Relaxed structures: F-43m AlP(110) on P63/mmc CuAlO2(10-10)

3 cells of AlP(110) on 2 of CuAlO2(10-10), with [001] along [1-210]; the film is strained by +3.7% and −2.5% in the plane and −0.8% along its normal. The learned potential PET-MAD placed the film on the substrate, for up to three pairs of terminations. DFT then relaxed up to 6 Å on each side of the interface, with the rest of the substrate held and the rest of the film rigid, and the same atoms of each slab alone.

The interface (62 Al, 32 Cu, 64 O and 30 P atoms), relaxed in r2SCAN+rVV10:
188
Lattice="5.667 0 0 0 11.297 0 0 0 51.2" pbc="T T F"
O 0 0.961 6.65
O 2.833 0.961 6.65
Cu 0 2.819 6.62
Cu 2.834 2.819 6.62
O 2.831 4.678 6.651
O 5.665 4.678 6.651
Al 1.416 0.203 7.468
Al 4.25 0.203 7.468
Al 1.415 5.437 7.467
Al 4.249 5.437 7.467
O 2.831 6.596 8.177
O 5.665 6.596 8.177
O 2.833 10.343 8.18
O 5.666 10.343 8.18
Cu 2.831 8.469 8.278
Cu 5.665 8.469 8.278
O 1.417 0.965 9.155
O 4.251 0.965 9.155
Cu 1.416 2.822 9.153
Cu 4.249 2.822 9.153
O 1.416 4.679 9.156
O 4.249 4.679 9.156
Al 2.833 5.67 9.914
Al 5.666 5.67 9.914
Al 0 11.273 9.914
Al 2.833 11.273 9.914
O 1.416 6.624 10.727
O 4.25 6.624 10.727
Cu 1.418 8.472 10.719
Cu 4.251 8.472 10.719
O 1.417 10.319 10.728
O 4.251 10.319 10.728
O 0 0.956 11.559
O 2.834 0.956 11.559
Cu 0.001 2.824 11.556
Cu 2.834 2.824 11.556
O 2.833 4.691 11.559
O 5.666 4.691 11.559
Al 1.417 0 12.376
Al 4.25 0 12.376
Al 1.417 5.649 12.376
Al 4.25 5.649 12.376
O 0 6.611 13.194
O 2.834 6.611 13.194
Cu 0 8.473 13.194
Cu 2.834 8.473 13.194
O 0 10.334 13.194
O 2.834 10.334 13.194
O 1.417 0.963 14.012
O 4.25 0.963 14.012
Cu 1.417 2.824 14.012
Cu 4.25 2.824 14.012
O 1.417 4.686 14.012
O 4.25 4.686 14.012
Al 0 0 14.83
Al 2.834 0 14.83
Al 0 5.649 14.83
Al 2.834 5.649 14.83
O 1.417 6.611 15.648
O 4.25 6.611 15.648
Cu 1.417 8.473 15.648
Cu 4.25 8.473 15.648
O 1.417 10.334 15.648
O 4.25 10.334 15.648
O 0 0.963 16.466
O 2.834 0.963 16.466
Cu 0 2.824 16.466
Cu 2.834 2.824 16.466
O 0 4.686 16.466
O 2.834 4.686 16.466
Al 1.417 0 17.284
Al 4.25 0 17.284
Al 1.417 5.649 17.284
Al 4.25 5.649 17.284
O 0 6.611 18.102
O 2.834 6.611 18.102
Cu 0 8.473 18.102
Cu 2.834 8.473 18.102
O 0 10.334 18.102
O 2.834 10.334 18.102
O 1.417 0.963 18.92
O 4.25 0.963 18.92
Cu 1.417 2.824 18.92
Cu 4.25 2.824 18.92
O 1.417 4.686 18.92
O 4.25 4.686 18.92
Al 0 0 19.738
Al 2.834 0 19.738
Al 0 5.649 19.738
Al 2.834 5.649 19.738
O 1.421 6.609 20.56
O 4.245 6.61 20.555
Cu 1.421 8.473 20.563
Cu 4.247 8.473 20.563
O 1.421 10.337 20.561
O 4.245 10.336 20.556
O 2.835 0.971 21.384
O 5.663 0.973 21.379
Cu 2.834 2.825 21.383
Cu 5.664 2.825 21.374
O 2.835 4.678 21.384
O 5.663 4.677 21.379
Al 1.426 0.011 22.192
Al 4.239 0.012 22.195
Al 1.426 5.639 22.192
Al 4.239 5.638 22.194
O 5.653 6.613 22.945
O 5.653 10.335 22.946
O 2.849 6.598 23.028
Cu 0.016 8.474 23.018
Cu 2.834 8.474 23.039
O 2.849 10.349 23.028
Cu 1.391 2.825 23.768
Cu 4.27 2.826 23.832
O 1.398 0.987 23.854
O 4.26 0.964 23.921
O 1.398 4.663 23.854
O 4.26 4.688 23.922
Al 0.029 5.78 24.568
Al 0.029 11.168 24.568
Al 2.791 5.672 24.719
Al 2.792 11.277 24.719
Cu 4.333 8.474 25.287
O 1.377 6.599 25.359
O 1.377 10.351 25.359
O 4.335 6.54 25.54
Cu 1.412 8.475 25.474
O 4.335 10.409 25.54
P 2.73 1.029 27.143
P 2.73 4.623 27.143
Al 4.035 6.549 27.369
P 2.794 8.475 27.437
Al 4.034 10.401 27.37
Al 3.968 2.826 27.733
Al 1.414 0.916 29.104
Al 1.414 4.737 29.105
P 5.631 6.572 29.111
P 5.631 10.378 29.111
P 0.038 2.826 29.227
Al 1.355 8.475 29.211
P 2.796 0.942 31.049
P 2.796 4.711 31.049
Al 4.218 2.827 31.103
Al 4.234 6.589 31.052
P 2.799 8.475 31.099
Al 4.235 10.361 31.052
Al 1.398 0.944 32.983
P 5.636 2.827 32.983
Al 1.398 4.71 32.983
P 5.636 6.593 32.983
Al 1.398 8.475 32.983
P 5.636 10.358 32.983
P 2.803 0.944 34.899
Al 4.232 2.827 34.899
P 2.803 4.71 34.899
Al 4.232 6.592 34.899
P 2.803 8.476 34.899
Al 4.232 10.358 34.899
Al 1.398 0.944 36.816
P 5.636 2.827 36.816
Al 1.398 4.71 36.816
P 5.636 6.593 36.816
Al 1.398 8.475 36.816
P 5.636 10.358 36.816
P 2.803 0.944 38.732
Al 4.232 2.827 38.732
P 2.803 4.71 38.732
Al 4.232 6.592 38.732
P 2.803 8.476 38.732
Al 4.232 10.358 38.732
Al 1.385 0.946 40.624
Al 1.385 4.712 40.624
Al 1.385 8.477 40.624
P 5.612 2.829 40.66
P 5.612 6.595 40.66
P 5.612 10.36 40.66
P 2.803 0.943 42.548
P 2.803 4.709 42.548
P 2.803 8.474 42.548
Al 4.233 2.825 42.636
Al 4.233 6.591 42.636
Al 4.233 10.356 42.636
Al 0.985 0.943 44.009
Al 0.985 4.708 44.009
Al 0.985 8.474 44.009
P 5.505 2.824 44.628
P 5.505 6.59 44.628
P 5.505 10.356 44.628

The strained slab of F-43m AlP(110) alone (30 Al and 30 P atoms), relaxed in r2SCAN+rVV10:
60
Lattice="5.667 0 0 0 11.297 0 0 0 30.72" pbc="T T F"
P 2.659 0.941 6.588
P 2.659 4.707 6.588
P 2.66 8.473 6.589
Al 3.807 2.825 7.209
Al 3.807 6.592 7.21
Al 3.807 10.357 7.21
Al 1.389 0.942 8.582
Al 1.389 4.707 8.583
Al 1.389 8.473 8.583
P 5.626 2.825 8.669
P 5.627 6.591 8.67
P 5.627 10.356 8.67
P 2.769 0.946 10.558
Al 4.209 2.829 10.596
P 2.769 4.712 10.558
Al 4.208 6.594 10.597
P 2.769 8.477 10.559
Al 4.208 10.361 10.596
Al 1.387 0.943 12.487
P 5.625 2.827 12.487
Al 1.387 4.709 12.487
P 5.625 6.593 12.487
Al 1.387 8.475 12.487
P 5.625 10.358 12.487
P 2.792 0.944 14.403
Al 4.22 2.826 14.403
P 2.792 4.71 14.403
Al 4.22 6.592 14.403
P 2.792 8.475 14.403
Al 4.22 10.358 14.403
Al 1.387 0.943 16.32
P 5.625 2.827 16.32
Al 1.387 4.709 16.32
P 5.625 6.593 16.32
Al 1.387 8.475 16.32
P 5.625 10.358 16.32
P 2.792 0.944 18.236
Al 4.22 2.826 18.236
P 2.792 4.71 18.236
Al 4.22 6.592 18.236
P 2.792 8.475 18.236
Al 4.22 10.358 18.236
Al 1.374 0.946 20.128
Al 1.374 4.711 20.128
Al 1.374 8.477 20.128
P 5.601 2.829 20.164
P 5.601 6.594 20.164
P 5.601 10.36 20.164
P 2.792 0.943 22.052
Al 4.221 2.825 22.14
P 2.792 4.708 22.052
Al 4.221 6.59 22.14
P 2.792 8.474 22.052
Al 4.221 10.356 22.14
Al 0.973 0.943 23.513
Al 0.973 4.708 23.513
Al 0.973 8.474 23.513
P 5.493 2.824 24.132
P 5.493 6.59 24.132
P 5.493 10.355 24.132
